Relaxed structures: Pa-3 ZnSe2(100) on Fm-3m SnTe(100)

1 cell of ZnSe2(100) on 2 of SnTe(100), with [001] along [001]; the film is strained by +0.9% and +0.9% in the plane and −0.7% along its normal. The learned potential PET-MAD placed the film on the substrate, for up to three pairs of terminations. DFT then relaxed up to 6 Å on each side of the interface, with the rest of the substrate held and the rest of the film rigid, and the same atoms of each slab alone.

The interface (32 Se, 14 Sn, 14 Te and 16 Zn atoms), relaxed in r2SCAN+rVV10:
76
Lattice="4.4811 4.4811 0 -4.4811 4.4811 0 0 0 60.48" pbc="T T F"
Te 2.231 2.232 7.699
Te 2.231 6.713 7.699
Sn 0 0.02 7.803
Sn 0 4.501 7.803
Sn 2.232 2.244 10.721
Sn 2.232 6.725 10.721
Te -0.016 4.472 10.786
Te 4.465 4.472 10.786
Sn 0 0 14.02
Te -2.241 2.241 14.02
Te 2.24 2.24 14.02
Sn 0 4.481 14.02
Te 0 0 17.189
Sn -2.24 2.24 17.189
Sn 2.24 2.24 17.189
Te 0 4.481 17.189
Sn 0 0 20.358
Te -2.241 2.241 20.358
Te 2.24 2.24 20.358
Sn 0 4.481 20.358
Te -4.46 4.491 23.502
Te 0.027 4.486 23.499
Sn -2.228 6.691 23.603
Sn 2.221 6.726 23.602
Sn -0.043 4.391 26.602
Sn 4.384 4.444 26.607
Te -2.222 2.277 26.823
Te -2.176 6.708 26.836
Se -0.427 0.559 29.524
Se 0.56 4.053 29.521
Zn 1.714 1.872 30.328
Zn 1.873 6.189 30.335
Se -1.457 4.041 30.801
Se -0.436 7.501 30.801
Se 0.773 1.763 32.679
Se 1.768 5.247 32.681
Zn -0.531 4.003 33.297
Zn -0.471 8.426 33.297
Se -2.724 2.726 34.012
Se -1.75 6.231 34.014
Se 0.481 3.993 35.755
Se 3.992 4.957 35.755
Zn -2.725 6.229 36.436
Zn 1.755 6.228 36.434
Se -1.455 3.98 37.119
Se -0.478 7.5 37.117
Se 0.789 1.739 38.873
Se 1.767 5.253 38.872
Zn -0.481 3.991 39.555
Zn -0.478 8.465 39.556
Se -1.755 6.234 40.237
Se 1.757 7.193 40.234
Se 0.481 3.993 41.994
Se 3.992 4.957 41.994
Zn -2.725 6.229 42.674
Zn 1.755 6.228 42.672
Se -1.455 3.98 43.357
Se -0.478 7.5 43.356
Se 0.789 1.739 45.112
Se 1.767 5.253 45.11
Zn -0.481 3.991 45.793
Zn -0.478 8.465 45.795
Se -1.755 6.234 46.475
Se 1.757 7.193 46.472
Se -0.479 0.486 48.209
Se 0.498 3.985 48.207
Zn 1.691 1.774 48.982
Zn 1.788 6.155 48.978
Se -1.479 3.989 49.499
Se -0.475 7.469 49.498
Se 0.831 1.807 51.479
Se 1.823 5.299 51.479
Zn -0.601 4.204 51.796
Zn -0.262 8.339 51.799
Se -2.625 2.833 52.755
Se -1.636 6.32 52.757

The strained slab of Pa-3 ZnSe2(100) alone (32 Se and 16 Zn atoms), relaxed in r2SCAN+rVV10:
48
Lattice="4.4811 4.4811 0 -4.4811 4.4811 0 0 0 38.4" pbc="T T F"
Se -0.363 0.567 7.523
Se 0.581 4.106 7.521
Zn 1.605 2.014 8.512
Zn 2.026 6.073 8.511
Se -1.415 4.031 8.833
Se -0.437 7.534 8.834
Se 0.758 1.762 10.808
Se 1.774 5.226 10.807
Zn -0.558 4.008 11.328
Zn -0.461 8.392 11.33
Se -2.732 2.731 12.095
Se -1.739 6.217 12.098
Se 0.48 3.988 13.841
Se 3.992 4.952 13.84
Zn -2.725 6.224 14.521
Zn 1.755 6.223 14.519
Se -1.456 3.975 15.204
Se -0.479 7.495 15.202
Se 0.789 1.734 16.959
Se 1.766 5.248 16.957
Zn -0.482 3.986 17.64
Zn -0.479 8.46 17.642
Se -1.756 6.229 18.322
Se 1.756 7.188 18.319
Se 0.48 3.988 20.079
Se 3.992 4.952 20.079
Zn -2.725 6.224 20.76
Zn 1.755 6.223 20.758
Se -1.456 3.975 21.443
Se -0.479 7.495 21.441
Se 0.789 1.734 23.198
Se 1.766 5.248 23.196
Zn -0.482 3.986 23.879
Zn -0.479 8.46 23.88
Se -1.756 6.229 24.561
Se 1.756 7.188 24.558
Se -0.48 0.481 26.294
Se 0.497 3.98 26.293
Zn 1.69 1.768 27.068
Zn 1.787 6.149 27.063
Se -1.48 3.983 27.585
Se -0.475 7.464 27.583
Se 0.83 1.802 29.565
Se 1.822 5.294 29.564
Zn -0.602 4.198 29.882
Zn -0.263 8.334 29.885
Se -2.626 2.828 30.84
Se -1.637 6.315 30.842
